Relaxed structures: amorphous Ta50Hf28Al22 oxide

A learned potential made each cell by melting and quenching, and DFT then relaxed it at 0 K.

A cell of the glass, with its volume free (Al7Hf9O66Ta15), relaxed in r2SCAN+rVV10:
97
Lattice="10.6031 0 0 0 10.6031 0 0 0 10.6031" pbc="T T T"
Ta 2.671 3.782 0.175
O 8.327 9.794 0.203
Ta 2.377 0.329 0.365
O 9.071 2.033 0.38
O 9.011 5.204 0.388
O 6.384 5.171 0.631
O 1.914 5.653 0.563
Ta 4.985 8.597 0.759
O 1.939 2.206 0.861
Ta 8.264 6.877 1.276
Hf 7.947 3.666 1.361
O 3.643 7.443 1.394
O 6.565 7.71 1.414
Ta 8.759 0.344 1.535
O 3.821 4.43 1.647
O 0.012 0.442 1.749
O 7.271 1.575 2.113
Al 5.405 5.057 2.084
O 9.568 7.853 2.081
O 5.103 9.723 2.183
O 2.611 10.497 2.289
Ta 2.593 6.13 2.449
O 6.291 3.702 2.693
O 9.383 3.253 2.814
O 1.473 4.514 2.833
O 8.003 5.642 2.794
O 1.293 7.314 2.873
Al 1.114 0.452 3.065
O 8.332 10.019 3.106
O 4.246 1.705 3.16
O 4.769 6.217 3.201
Al 4.117 10.386 3.516
Ta 6.052 1.957 3.597
Al 10.486 8.145 3.646
O 1.318 2.016 3.843
Ta 0.181 3.647 3.93
O 0.609 9.725 4.037
O 5.943 0.146 4.374
Al 8.58 6.083 4.416
O 3.664 8.728 4.418
O 10.267 5.469 4.548
O 2.803 6.11 4.599
O 8.949 7.826 4.6
Ta 4.528 7.068 4.933
O 6.396 7.677 4.875
Hf 7.582 9.489 4.851
O 3.116 0.429 4.965
Hf 3.017 2.423 5.045
O 7.315 2.694 4.952
O 4.954 3.057 5.106
O 1.63 4.027 5.521
O 0.835 7.745 5.495
Hf 1.962 9.483 5.619
O 10.054 2.845 5.72
O 7.683 5.34 5.73
O 8.537 0.246 5.803
O 5.232 5.496 5.941
Ta 1.273 5.975 5.92
Al 8.577 1.936 5.956
Ta 6.31 3.882 6.319
O 0.813 0.256 6.458
O 4.696 7.753 6.823
Hf 6.741 6.905 6.862
O 2.635 2.432 7.009
O 0.02 5.282 7.195
O 6.862 9.011 7.242
O 7.716 2.73 7.331
O 2.441 6.244 7.392
Hf 0.651 3.298 7.514
O 2.414 9.309 7.614
O 5.139 3.237 7.712
O 8.538 7.249 7.687
O 4.684 0.516 7.779
O 6.675 5.266 8.109
Hf 4.635 9.264 8.21
Al 3.824 1.94 8.275
Ta 0.899 10.455 8.301
O 10.388 1.567 8.387
O 9.905 9.412 8.397
O 7.897 0.438 8.732
O 9.561 3.834 8.777
Ta 8.085 9.072 8.854
Hf 9.493 5.907 8.96
O 2.317 1.075 9.09
Ta 8.553 2.159 9.101
O 1.686 4.06 9.134
Ta 2.421 6.491 9.318
O 0.562 6.861 9.305
Hf 5.615 4.282 9.483
O 3.572 7.93 9.5
O 6.078 8.782 9.624
O 3.908 5.287 9.671
O 4.122 2.771 9.924
O 8.452 7.431 10.018
O 7.068 3.009 10.087
O 1.16 9.773 10.239
O 4.036 10.199 10.46

A cell of the glass, with its volume free (Al7Hf9O71Ta17), relaxed in r2SCAN+rVV10:
104
Lattice="11.1023 0 0 0 11.1023 0 0 0 11.1023" pbc="T T T"
Ta 9.233 6.477 0.031
O 3.692 5.653 0.153
Ta 5.705 5.426 0.393
O 7.561 5.497 0.473
O 4.82 9.426 0.463
Al 0.689 10.044 0.539
Ta 2.036 6.736 0.589
O 2.293 10.957 0.582
Hf 8.624 1.216 0.706
O 1.611 4.787 0.828
O 11.089 0.588 1.024
O 6.734 1.608 0.988
O 10.037 5.041 1.022
Al 5.331 2.581 1.057
O 3.533 2.341 1.172
Al 8.321 8.863 1.485
Ta 1.761 1.426 1.562
O 8.917 10.488 1.61
O 3.197 7.612 1.747
O 5.582 4.095 1.991
O 5.536 6.521 2.007
O 9.351 7.517 1.995
Ta 4.966 8.479 2.042
O 0.323 9.348 2.117
O 0.727 2.9 2.188
O 0.779 6.585 2.223
O 6.789 8.821 2.248
Ta 0.181 4.646 2.344
O 9.256 1.711 2.638
Hf 10.457 0.03 3
O 1.362 0.619 3.203
Ta 10.848 7.921 3.333
O 4.361 9.596 3.403
O 9.812 4.246 3.605
Ta 5.683 5.135 3.651
O 6.948 3.259 3.908
O 3.992 5.831 3.962
O 7.092 6.315 4.098
O 9.987 9.462 4.124
O 4.162 3.283 4.22
O 1.167 4.757 4.226
Hf 8.863 2.485 4.454
Al 2.916 4.606 4.644
O 9.792 6.747 4.624
O 1.162 7.85 4.564
O 5.361 0.651 4.666
O 9.728 0.656 4.91
Ta 5.681 2.432 5.102
Ta 4.899 9.855 5.25
O 6.125 8.498 5.329
Ta 10.482 5.02 5.436
O 5.781 4.649 5.653
Ta 7.834 7.177 5.674
Al 9.747 10.165 5.833
O 10.078 3.237 5.881
O 3.236 9.35 5.891
Al 1.644 8.641 6.008
O 7.51 2.005 6.067
O 8.675 8.743 6.07
O 0.476 10.025 6.249
O 3.107 4.735 6.354
O 8.769 5.5 6.496
O 0.502 5.403 6.815
O 4.918 2.638 6.902
O 5.361 10.647 7.024
O 2.943 1.037 7.213
O 6.837 6.904 7.257
Ta 5.001 4.656 7.42
O 9.198 10.84 7.445
Hf 1.237 0.258 7.545
O 1.583 7.665 7.476
O 4.356 6.409 7.819
Hf 2.149 5.634 7.923
Ta 4.788 0.992 8.006
Hf 8.351 1.517 7.967
Al 8.349 4.871 8.146
O 6.624 4.5 8.329
O -0.001 1.521 8.428
O 10.189 8.241 8.358
O 9.196 3.312 8.471
O 6.51 1.508 8.603
Ta 5.724 7.811 8.612
O 3.55 4.121 8.754
O 4.249 8.92 8.807
O 7.04 9.115 8.782
O 1.773 9.999 8.825
O 0.992 4.404 9.218
Ta 0.731 8.235 9.241
Hf 8.938 9.625 9.214
O 9.012 5.883 9.389
O 4.086 0.683 9.715
Ta 10.971 2.952 9.65
O 2.114 6.744 9.661
O 8.61 0.456 9.861
O 5.817 6.891 10.213
O 10.772 9.729 10.24
Hf 3.432 9.981 10.277
O 1.439 2.341 10.698
O 5.152 3.665 10.745
Hf 2.972 3.774 10.662
O 11.099 7.064 10.771
O 8.461 8.319 10.885
O 9.757 2.719 11.02
O 1.838 8.706 10.996

A cell of the glass, with its volume free (Al7Hf9O66Ta15), relaxed in r2SCAN+rVV10:
97
Lattice="10.8105 0 0 0 10.8105 0 0 0 10.8105" pbc="T T T"
Hf 8.515 7.25 0.171
O 2.486 0.182 0.341
Al 4.607 5.205 0.287
O 7.777 5.447 0.358
O 2.926 5.476 0.545
O 7.724 2.459 0.776
Al 0.26 3.167 0.786
O 10.222 1.501 0.935
O 0.142 9.674 0.912
O 8.065 10.756 0.867
O 7.194 8.238 1.222
Ta 5.651 2.054 1.401
O 2.616 8.449 1.494
O 5.053 10.684 1.525
O 5.042 6.323 1.56
O 1.125 6.549 1.595
O 9.83 4.137 1.68
Ta 7.851 4.372 1.922
O 3.86 2.369 1.968
O 9.743 7.689 2.158
Ta 0.791 8.386 2.191
Hf 6.71 9.8 2.238
Ta 8.773 1.217 2.337
O 1.252 3.154 2.252
O 6.1 3.744 2.309
Ta 3.387 6.816 2.294
O 6.759 1.137 2.714
O 8.471 2.885 3.237
O 2.915 5.151 3.226
O 8.048 5.701 3.215
Ta 2.812 3.098 3.401
O 8.568 10.355 3.379
O 10.429 1.448 3.606
Al 9.332 6.804 3.62
O 0.87 9.793 3.559
O 4.283 7.703 3.721
Hf 10.383 3.647 3.774
O 1.695 7.433 3.797
O 10.611 5.665 4.025
O 6.583 9.08 4.178
O 2.281 1.427 4.268
O 4.363 3.305 4.516
Ta 0.791 0.372 4.699
O 1.444 3.871 4.786
Ta 1.676 5.85 4.868
O 9.441 8.024 4.928
Ta 8.143 9.648 5.237
O 6.086 6.2 5.308
Hf 5.166 8.023 5.478
O 9.619 3.538 5.559
Ta 5.327 4.503 5.605
O 3.416 5.725 5.722
O 9.928 10.752 5.795
O 7.244 0.316 6.017
O 6.852 3.565 5.98
O 4.694 10.074 6.013
O 0.846 6.538 6.408
O 1.618 10.336 6.36
Al 10.111 7.349 6.499
O 7.309 8.436 6.472
O 3.309 8.047 6.693
O 8.848 6.195 6.85
Al 3.178 9.749 7.007
Hf 8.552 4.105 7.078
Ta 5.776 0.323 7.303
O 0.649 1.693 7.419
O 4.677 4.493 7.382
Al 7.301 6.877 7.511
O 10.117 8.795 7.5
O 5.279 2.036 7.633
O 5.44 7.307 7.606
Ta 10.747 10.555 7.656
Hf 3.447 6.228 7.771
O 2.219 4.46 8.065
O 7.072 5.163 8.138
O 10.108 4.012 8.296
O 4.046 10.541 8.362
Ta 0.919 3.238 8.513
O 7.722 2.668 8.66
O 6.902 10.577 8.691
Hf 5.918 3.67 8.779
O 1.269 10.15 8.981
O 2.213 7.004 9.15
O 9.745 0.397 9.202
O 7.447 7.533 9.262
Al 5.666 7.478 9.394
O 4.852 5.896 9.516
Hf 7.867 1.057 9.935
O 1.11 2.162 10.152
O 0.609 4.418 10.338
O 10.407 7.122 10.299
O 4.822 8.642 10.287
O 5.725 1.222 10.386
Ta 1.241 6.173 10.516
Hf 4.286 10.452 10.459
Ta 0.735 0.248 10.598
O 5.261 3.624 10.711

A cell of the glass, with its volume free (Al7Hf9O71Ta17), relaxed in r2SCAN+rVV10:
104
Lattice="11.1263 0 0 0 11.1263 0 0 0 11.1263" pbc="T T T"
O 5.206 4.445 0.01
O 6.287 2.053 0.402
Hf 0.928 7.566 0.422
O 10.717 5.931 0.635
Ta 6.343 5.896 0.805
Ta 9.497 4.58 0.904
O 8.604 9.394 0.964
Al 6.405 0.511 1.286
O 2.027 6.235 1.436
Hf 4.874 2.94 1.533
O 1.577 1.267 1.593
O 10.327 3.204 2.041
O 4.865 0.583 2.125
O 7.982 4.799 2.09
O 6.605 7.18 2.083
O 1.385 8.638 2.076
O 5.424 4.839 2.307
O 7.827 0.523 2.362
O 4.125 7.656 2.712
Ta 8.837 9.847 2.755
O 10.744 11.087 2.75
Ta 0.305 1.968 2.944
O 6.488 2.627 2.917
Ta 2.466 7.046 3.065
O 3.837 2.618 3.259
O 10.17 8.665 3.317
O 1.51 3.141 3.607
O 7.353 9.132 3.593
Ta 6.823 4.436 3.687
Ta 0.726 9.73 3.654
Hf 5.831 7.914 3.783
O 2.167 10.938 3.811
O 2.762 5.503 4.038
Hf 4.068 0.574 4.065
Ta 7.578 1.449 4.196
O 4.683 9.546 4.447
O 8.821 11.017 4.468
O 6.028 0.708 4.629
O 8.046 3.333 4.626
O 6.74 6.17 4.598
O 1.514 8.033 4.561
O 10.62 1.806 4.73
Ta 3.139 3.725 4.764
O 5.205 4.228 4.817
O 0.042 10.036 5.495
O 3.309 2.008 5.603
O 4.792 7.374 5.624
O 9.955 4.911 5.659
O 1.514 3.861 5.983
Ta 9.695 0.046 6.191
O 8.161 1.411 6.225
O 4.159 11.063 6.191
Hf 10.747 3.219 6.269
Ta 5.481 5.682 6.327
Ta 4.491 9.213 6.406
O 3.735 4.821 6.502
O 5.679 2.314 6.638
O 10.132 7.366 6.564
Hf 0.847 8.091 6.617
O 7.121 4.701 6.891
O 7.544 7.157 6.896
O 2.621 9.112 6.926
Ta 9.002 5.903 6.996
O 6.192 9.455 7.088
O 8.915 9.884 7.213
O 10.592 1.261 7.356
Ta 4.098 1.408 7.47
O 1.625 6.524 7.519
Ta 7.229 2.82 7.551
Al 7.646 8.735 7.647
O 9.136 3.49 7.654
Hf 2.063 4.612 7.849
O 5.216 6.258 8.079
O 0.366 3.6 8.241
O 2.544 0.38 8.253
O 0.607 9.326 8.288
O 3.362 2.957 8.35
O 4.196 8.829 8.645
O 5.229 0.742 8.771
O 9.446 6.032 8.786
O 7.976 1.647 8.96
Ta 2.513 9.787 9.034
O 6.005 3.163 9.08
Hf 10.085 2.184 9.163
O 7.986 8.552 9.417
O 3.2 5.131 9.526
Hf 4.046 6.987 9.516
Al 10.807 9.786 9.701
Al 4.313 3.678 9.765
Al 6.445 1.4 9.881
O 9.556 10.956 9.877
Al 8.994 7.168 10.019
O 0.686 1.753 10.117
O 2.282 7.89 10.142
O 10.408 8.186 10.436
Al 8.187 10.006 10.497
O 3.412 10.739 10.538
O 9.396 3.47 10.594
O 1.112 10.281 10.56
O 6.773 10.935 10.813
O 5.374 7.123 10.911
Ta 2.159 1.01 10.975
O 3.526 2.477 11.022
O 8.113 6.012 11.059

A cell of the glass, with its volume free (Al7Hf9O66Ta15), relaxed in r2SCAN+rVV10:
97
Lattice="10.6047 0 0 0 10.6047 0 0 0 10.6047" pbc="T T T"
O 2.169 2.541 0.102
Al 2.111 5.695 0.111
O 8.917 9.268 0.1
Ta 7.04 9.254 0.336
Hf 5.237 6.654 0.643
Ta 9.209 2.124 0.651
O 4.935 8.701 0.692
Al 1.373 1.141 0.873
O 1.118 9.943 0.907
Ta 8.805 5.745 1.016
Ta 4.156 2.587 1.08
O 8.724 3.877 1.079
O 10.546 6.615 1.13
O 4.615 4.433 1.432
O 7.184 6.439 1.479
O 2.97 0.949 1.786
O 8.164 1.166 1.771
O 5.554 1.664 1.835
O 2.052 5.231 1.846
O 0.121 1.929 1.937
O 2.585 8.294 2.004
O 6.948 9.394 2.209
O 4.623 6.691 2.597
Al 1.204 9.253 2.594
Ta 0.638 6.148 2.917
O 9.428 5.476 3.038
Hf 6.693 0.541 3.071
O 3.574 2.9 3.121
Hf 3.626 5 3.229
O 10.379 10.182 3.161
O 0.216 7.927 3.453
Hf 3.855 8.269 3.701
O 4.853 10.214 3.754
Ta 3.026 1.109 3.855
O 9.05 2.867 3.941
O 2.327 9.888 3.858
Ta 10.085 1.292 4.005
O 2.371 6.628 4.05
Al 9.409 8.889 4.125
O 0.81 4.648 4.219
O 1.324 1.72 4.272
O 8.112 7.758 4.282
O 8.395 10.595 4.301
O 6.235 1.33 4.903
O 7.452 5.087 4.897
Ta 9.185 4.502 4.959
O 5.008 6.994 5.051
O 3.235 4.51 5.161
Hf 6.974 6.943 5.606
O 3.577 1.118 5.685
Ta 1.789 5.492 5.816
O 4.066 9.051 5.811
Ta 5.362 10.559 5.815
O 9.925 1.074 5.91
O 10.288 5.845 5.897
O 9.795 9.071 5.924
O 6.861 9.401 6.071
Al 8.463 10.37 6.118
O 2.011 7.315 6.607
O 9.295 3.575 6.692
O 1.921 10.022 7.013
Ta 4.097 7.547 7.087
O 7.808 0.899 7.33
O 1.251 4.504 7.344
O 8.013 6.06 7.286
O 3.85 5.598 7.375
Ta 0.494 8.707 7.424
O 5.94 7.274 7.477
O 4.971 0.531 7.639
O 6.05 3.334 7.658
Ta 2.896 0.81 7.756
Hf 9.683 1.704 7.931
O 1.173 1.767 7.963
O 3.283 2.829 7.99
Hf 9.811 5.263 8.035
O 10.301 7.19 8.072
O 9.983 10.14 8.248
Ta 4.637 4.223 8.469
O 3.785 8.461 8.611
Hf 6.441 1.593 8.702
Al 7.05 6.443 8.723
Ta 1.596 3.469 9.033
O 10.208 3.338 9.099
O 1.187 8.783 9.344
O 3.019 0.238 9.525
O 5.738 5.428 9.533
O 8.218 2.011 9.572
O 0.791 5.21 9.714
O 8.534 5.735 9.711
O 3.128 4.541 9.775
O 6.713 7.691 9.918
O 6.399 0.103 10.049
O 5.045 2.645 9.953
Al 10.47 9.798 10.052
O 10.531 1.027 10.212
O 3.289 6.921 10.558
Hf 2.991 8.955 10.551

A cell of the glass, with its volume free (Al7Hf9O71Ta17), relaxed in r2SCAN+rVV10:
104
Lattice="10.9611 0 0 0 10.9611 0 0 0 10.9611" pbc="T T T"
Ta 8.141 7.597 0.012
O 3.518 2.665 0.284
O 10.09 2.784 0.259
O 5.877 0.949 0.408
O 6.99 9.12 0.44
O 1.631 9.694 0.366
O 9.736 8.374 0.46
Al 10.713 9.813 0.565
Ta 10.415 4.827 0.719
O 9.815 0.431 0.865
Ta 5.475 10.075 0.889
O 3.998 5.877 0.989
O 6.213 3.296 1.099
Hf 7.062 5.019 1.194
O 1.122 3.805 1.497
Al 10.6 1.789 1.681
O 1.333 1.175 1.789
Ta 2.599 2.719 1.913
O 3.996 9.355 1.904
O 8.798 4.241 2.011
O 10.682 6.087 2.007
O 7.681 7.016 2.038
O 0.448 9.735 2.293
Ta 2.436 10.435 2.269
O 3.753 1.04 2.422
Hf 5.933 1.919 2.443
O 6.425 10.815 2.558
O 3.925 3.764 2.863
O 6.006 5.276 2.946
Ta 3.938 5.889 2.899
O 2.161 6.292 3.139
O 10.379 2.459 3.291
O 7.679 2.36 3.458
Al 0.49 6.149 3.561
O 4.86 7.376 3.65
O 9.205 9.784 3.696
Ta 6.899 6.802 3.789
Ta 9.099 3.939 3.883
Al 7.54 10.221 3.873
O 2.176 9.914 3.973
O 2.146 2.597 4.139
O 6.805 8.697 4.225
Ta 0.026 9.704 4.198
O 8.314 5.635 4.326
O 5.489 2.388 4.414
O 10.772 4.722 4.362
O 0.044 7.571 4.497
O 0.129 0.494 4.694
Al 0.513 2.181 4.72
O 3.891 5.229 4.823
Ta 3.842 3.298 5.001
Al 7.136 2.02 5.224
O 7.324 0.247 5.298
O 8.562 3.217 5.633
Hf 5.233 8.52 5.71
O 6.343 6.664 5.75
O 4.196 10.198 5.867
O 3.977 1.81 6.239
O 0.357 9.299 6.185
O 10.959 2.829 6.311
O 8.855 7.92 6.363
O 2.66 3.897 6.524
O 5.224 4.045 6.489
O 3.78 7.534 6.535
Ta 10.663 7.458 6.476
O 1.672 0.819 6.838
O 1.259 6.214 6.779
Hf 3.99 5.628 6.913
O 6.858 1.924 7.016
Ta 3.592 0.337 7.207
O 6.502 9.076 7.169
Ta 9.567 3.903 7.343
O 9.643 5.846 7.273
Hf 7.543 6.725 7.438
O 9.344 10.894 7.354
Hf 7.354 10.922 7.487
Al 6.346 3.463 7.685
O 7.653 4.639 7.665
Hf 1.565 2.727 7.753
Hf 0.246 10.537 7.837
O 5.488 6.227 8.289
O 0.257 7.892 8.349
O 0.394 4.28 8.352
O 2.423 9.958 8.369
O 5.143 0.372 8.456
O 9.099 2.809 8.74
Ta 1.245 6.194 8.713
O 0.27 1.471 8.838
O 3.092 1.834 8.806
O 3.04 5.355 8.776
O 8.054 7.687 9.13
O 5.636 3.131 9.252
O 7.912 0.547 9.442
O 2.494 7.439 9.791
O 10.51 10.337 9.766
Ta 9.593 1.208 9.9
Ta 4.657 1.733 9.941
Ta 2.91 9.288 10.023
Hf 4.496 6.496 10.064
O 0.417 5.737 10.37
O 4.681 8.537 10.39
O 3.876 10.843 10.735
O 6.353 6.347 10.837
O 8.773 5.636 10.936
